Relaxed structures: Sn(100) on YPO4(100) (zircon structure)

The metal film is strained to fit the substrate, and the learned potential PET-MAD placed it. DFT then relaxed the substrate's upper half and the film's two nearest planes, with the rest of the film rigid.

The strained film alone (56 Sn atoms), relaxed in r2SCAN+rVV10:
56
Lattice="6.0188 0 0 0 20.6291 0 0 0 31.7998" pbc="T T F"
Sn 0.734 5.981 16.406
Sn 0.739 11.821 16.393
Sn 0.743 17.693 16.737
Sn 3.737 6.14 17.087
Sn 3.751 11.976 17.125
Sn 3.76 17.865 17.346
Sn 0.736 0.028 17.545
Sn 3.745 0.221 17.466
Sn 0.732 8.911 17.468
Sn 0.733 14.674 17.466
Sn 0.741 3.147 17.555
Sn 3.752 3.203 17.568
Sn 3.742 9.045 17.646
Sn 3.742 14.899 17.639
Sn 0.735 6.132 19.379
Sn 0.739 11.882 19.364
Sn 0.737 17.709 19.691
Sn 3.743 6.264 20.082
Sn 3.749 12.107 20.125
Sn 3.746 18.025 20.334
Sn 3.74 0.382 20.419
Sn 0.73 0.045 20.538
Sn 0.734 3.223 20.535
Sn 3.744 3.349 20.498
Sn 0.732 9.004 20.521
Sn 0.731 14.739 20.503
Sn 3.741 9.183 20.572
Sn 3.74 15.048 20.557
Sn 3.74 1.086 23.388
Sn 0.731 1.823 23.388
Sn 3.74 4.033 23.388
Sn 0.731 4.77 23.388
Sn 3.74 6.98 23.388
Sn 0.731 7.717 23.388
Sn 3.74 9.927 23.388
Sn 0.731 10.664 23.388
Sn 3.74 12.874 23.388
Sn 0.731 13.611 23.388
Sn 3.74 15.821 23.388
Sn 0.731 16.558 23.388
Sn 3.74 18.768 23.388
Sn 0.731 19.505 23.388
Sn 3.74 0.349 26.321
Sn 0.731 2.56 26.321
Sn 3.74 3.296 26.321
Sn 0.731 5.507 26.321
Sn 3.74 6.244 26.321
Sn 0.731 8.454 26.321
Sn 3.74 9.191 26.321
Sn 0.731 11.401 26.321
Sn 3.74 12.137 26.321
Sn 0.731 14.348 26.321
Sn 3.74 15.084 26.321
Sn 0.731 17.295 26.321
Sn 3.74 18.032 26.321
Sn 0.731 20.242 26.321

The substrate's slab alone (72 O, 18 P and 18 Y atoms), relaxed in r2SCAN+rVV10:
108
Lattice="6.0188 0 0 0 20.6291 0 0 0 31.7998" pbc="T T F"
O 4 0 5.5
O 3.521 3.437 5.5
O 4 6.876 5.5
O 3.521 10.314 5.5
O 4 13.753 5.5
O 3.521 17.19 5.5
P 2.992 0 6.622
O 1.987 1.187 6.608
O 5.536 2.251 6.607
P 4.531 3.439 6.621
O 5.535 4.627 6.606
O 1.987 5.688 6.609
P 2.992 6.876 6.622
O 1.987 8.064 6.608
O 5.536 9.127 6.607
P 4.531 10.315 6.621
O 5.535 11.503 6.606
O 1.987 12.565 6.609
P 2.992 13.752 6.622
O 1.987 14.94 6.608
O 5.536 16.003 6.607
P 4.531 17.191 6.621
O 5.535 18.38 6.606
O 1.987 19.441 6.609
Y 5.924 0 6.743
Y 1.598 3.438 6.745
Y 5.924 6.877 6.743
Y 1.598 10.315 6.745
Y 5.924 13.753 6.743
Y 1.598 17.191 6.745
O 3.885 0 7.91
O 3.639 3.438 7.911
O 3.885 6.877 7.91
O 3.639 10.314 7.911
O 3.885 13.753 7.91
O 3.639 17.191 7.911
O 0.538 0 8.936
O 0.965 3.439 8.935
O 0.538 6.876 8.936
O 0.965 10.316 8.935
O 0.538 13.752 8.936
O 0.965 17.192 8.935
P 1.505 0 10.14
Y 4.514 0 10.14
O 2.463 1.206 10.14
O 5.06 2.233 10.14
P 0 3.438 10.14
Y 3.009 3.438 10.14
O 5.06 4.644 10.14
O 2.463 5.671 10.14
P 1.505 6.876 10.14
Y 4.514 6.876 10.14
O 2.463 8.082 10.14
O 5.06 9.109 10.14
P 0 10.315 10.14
Y 3.009 10.315 10.14
O 5.06 11.52 10.14
O 2.463 12.547 10.14
P 1.505 13.753 10.14
Y 4.514 13.753 10.14
O 2.463 14.958 10.14
O 5.06 15.985 10.14
P 0 17.191 10.14
Y 3.009 17.191 10.14
O 5.06 18.396 10.14
O 2.463 19.424 10.14
O 0.538 0 11.346
O 0.966 3.439 11.346
O 0.538 6.876 11.346
O 0.966 10.315 11.346
O 0.538 13.753 11.346
O 0.966 17.191 11.346
O 3.639 3.437 12.37
O 3.887 6.874 12.37
O 3.639 10.313 12.37
O 3.887 13.751 12.37
O 3.639 17.19 12.37
O 3.887 20.627 12.37
Y 5.925 -0.001 13.538
Y 1.599 3.437 13.537
Y 5.925 6.875 13.538
Y 1.599 10.314 13.537
Y 5.925 13.752 13.538
Y 1.599 17.19 13.537
P 2.993 -0.001 13.658
O 1.988 1.186 13.668
O 5.538 2.25 13.673
P 4.532 3.437 13.659
O 5.535 4.626 13.673
O 1.988 5.688 13.672
P 2.993 6.875 13.658
O 1.988 8.063 13.668
O 5.538 9.127 13.673
P 4.532 10.313 13.659
O 5.535 11.502 13.673
O 1.988 12.564 13.672
P 2.993 13.752 13.658
O 1.988 14.939 13.668
O 5.538 16.003 13.673
P 4.532 17.19 13.659
O 5.535 18.378 13.673
O 1.988 19.441 13.672
O 4.002 0.001 14.781
O 3.522 3.434 14.78
O 4.002 6.877 14.781
O 3.522 10.31 14.78
O 4.002 13.753 14.781
O 3.522 17.187 14.78

The strained film alone (56 Sn atoms), relaxed in r2SCAN+rVV10:
56
Lattice="6.0188 0 0 0 20.6291 0 0 0 31.7998" pbc="T T F"
Sn 0.247 2.236 17.148
Sn 3.256 2.17 17.148
Sn 3.256 5.117 17.148
Sn 0.247 5.183 17.148
Sn 0.247 8.13 17.148
Sn 3.256 8.064 17.148
Sn 3.256 11.011 17.148
Sn 0.247 11.077 17.148
Sn 0.247 14.024 17.148
Sn 3.256 13.958 17.148
Sn 3.256 16.905 17.148
Sn 0.247 16.971 17.148
Sn 0.247 19.918 17.148
Sn 3.256 19.852 17.148
Sn 0.245 0.535 19.934
Sn 3.254 0.845 19.928
Sn 0.245 3.482 19.935
Sn 3.254 3.792 19.928
Sn 0.245 6.429 19.934
Sn 3.254 6.739 19.928
Sn 0.245 9.376 19.934
Sn 3.254 9.686 19.928
Sn 0.245 12.323 19.934
Sn 3.254 12.633 19.928
Sn 0.245 15.27 19.935
Sn 3.254 15.58 19.928
Sn 0.245 18.217 19.934
Sn 3.254 18.527 19.928
Sn 3.256 1.815 22.905
Sn 0.247 2.551 22.905
Sn 3.256 4.761 22.905
Sn 0.247 5.498 22.905
Sn 3.256 7.708 22.905
Sn 0.247 8.445 22.905
Sn 3.256 10.655 22.905
Sn 0.247 11.392 22.905
Sn 3.256 13.602 22.905
Sn 0.247 14.339 22.905
Sn 3.256 16.55 22.905
Sn 0.247 17.286 22.905
Sn 3.256 19.497 22.905
Sn 0.247 20.233 22.905
Sn 0.247 0.341 25.839
Sn 3.256 1.078 25.839
Sn 0.247 3.288 25.839
Sn 3.256 4.025 25.839
Sn 0.247 6.235 25.839
Sn 3.256 6.972 25.839
Sn 0.247 9.182 25.839
Sn 3.256 9.919 25.839
Sn 0.247 12.129 25.839
Sn 3.256 12.866 25.839
Sn 0.247 15.076 25.839
Sn 3.256 15.813 25.839
Sn 0.247 18.023 25.839
Sn 3.256 18.76 25.839
